Relaxed structures: Fm-3m Ag(111) on P-3m1 Ba5Ta4O15(0001)

4 cells of Ag(111) on 1 of Ba5Ta4O15(0001), with [1-10] along [11-20]; the film is strained by +0.1% and +0.1% in the plane and +0.1% along its normal. The learned potential PET-MAD placed the film on the substrate, for up to three pairs of terminations. DFT then relaxed up to 6 Å on each side of the interface, with the rest of the substrate held and the rest of the film rigid, and the same atoms of each slab alone.

The interface (Ag20Ba10O30Ta8), relaxed in r2SCAN+rVV10:
68
Lattice="5.779 0 0 -2.8895 5.0047 0 0 0 48" pbc="T T F"
Ba 0.001 3.341 7.183
O 1.406 0.821 7.495
O 4.361 0.809 7.499
O 2.891 3.374 7.501
Ta 5.777 0.002 8.345
Ba 2.888 1.669 9.512
O -0.001 1.703 9.815
O -1.414 4.154 9.813
O 1.416 4.152 9.815
Ta 0 3.337 10.859
Ba 0 0 12.083
O 2.889 0 12.083
O -1.445 2.502 12.083
O 1.445 2.502 12.083
Ta 2.889 1.668 13.307
O 1.459 0.842 14.335
O 4.32 0.842 14.335
O 2.889 3.32 14.335
Ba 0 3.337 14.58
Ta 0 0 15.784
O 0 1.644 16.64
O -1.466 4.183 16.64
O 1.466 4.183 16.64
Ba 2.889 1.668 17.169
Ba 0 3.337 18.779
O 1.424 0.822 19.308
O 4.355 0.822 19.308
O 2.89 3.361 19.308
Ta 0 0 20.164
Ba 2.889 1.668 21.368
O 0 1.685 21.613
O -1.431 4.162 21.613
O 1.431 4.162 21.613
Ta 0 3.337 22.642
Ba 0 0 23.865
O 2.889 0 23.865
O -1.445 2.502 23.865
O 1.445 2.502 23.865
Ta 2.89 1.668 25.075
O 1.473 0.849 26.13
O 4.307 0.85 26.13
O 2.889 3.305 26.129
Ba 0 3.336 26.434
Ta -2.889 5.004 27.601
O 0.003 1.626 28.46
O -1.481 4.187 28.46
O 1.479 4.192 28.459
Ba 2.89 1.668 28.66
Ag 0.006 1.652 31.35
Ag -1.44 4.157 31.344
Ag 1.453 4.157 31.351
Ag 2.895 1.654 31.689
Ag 0.002 3.323 33.73
Ag 1.416 0.803 33.821
Ag 4.364 0.804 33.824
Ag 2.891 3.358 33.821
Ag 2.86 0.004 36.136
Ag 5.749 0.004 36.136
Ag 1.415 2.507 36.136
Ag 4.304 2.507 36.136
Ag -0.029 1.669 38.486
Ag 2.861 1.669 38.486
Ag -1.473 4.171 38.486
Ag 1.416 4.171 38.486
Ag 1.416 0.837 40.845
Ag 4.306 0.837 40.845
Ag -0.029 3.34 40.845
Ag 2.861 3.34 40.845

The strained slab of Fm-3m Ag(111) alone (Ag20), relaxed in r2SCAN+rVV10:
20
Lattice="5.779 0 0 -2.8895 5.0047 0 0 0 23.04" pbc="T T F"
Ag -0.001 1.645 6.815
Ag 2.888 1.647 6.81
Ag -1.445 4.149 6.81
Ag 1.443 4.148 6.816
Ag 1.442 0.813 9.176
Ag 4.33 0.814 9.175
Ag -0.002 3.316 9.175
Ag 2.888 3.316 9.174
Ag 1.448 2.482 11.521
Ag 4.337 2.482 11.521
Ag 0.003 4.985 11.521
Ag 2.893 4.985 11.521
Ag 0.004 1.644 13.871
Ag 2.894 1.644 13.871
Ag -1.44 4.147 13.871
Ag 1.449 4.147 13.871
Ag 1.449 0.813 16.23
Ag 4.339 0.813 16.23
Ag 0.004 3.315 16.23
Ag 2.894 3.315 16.23
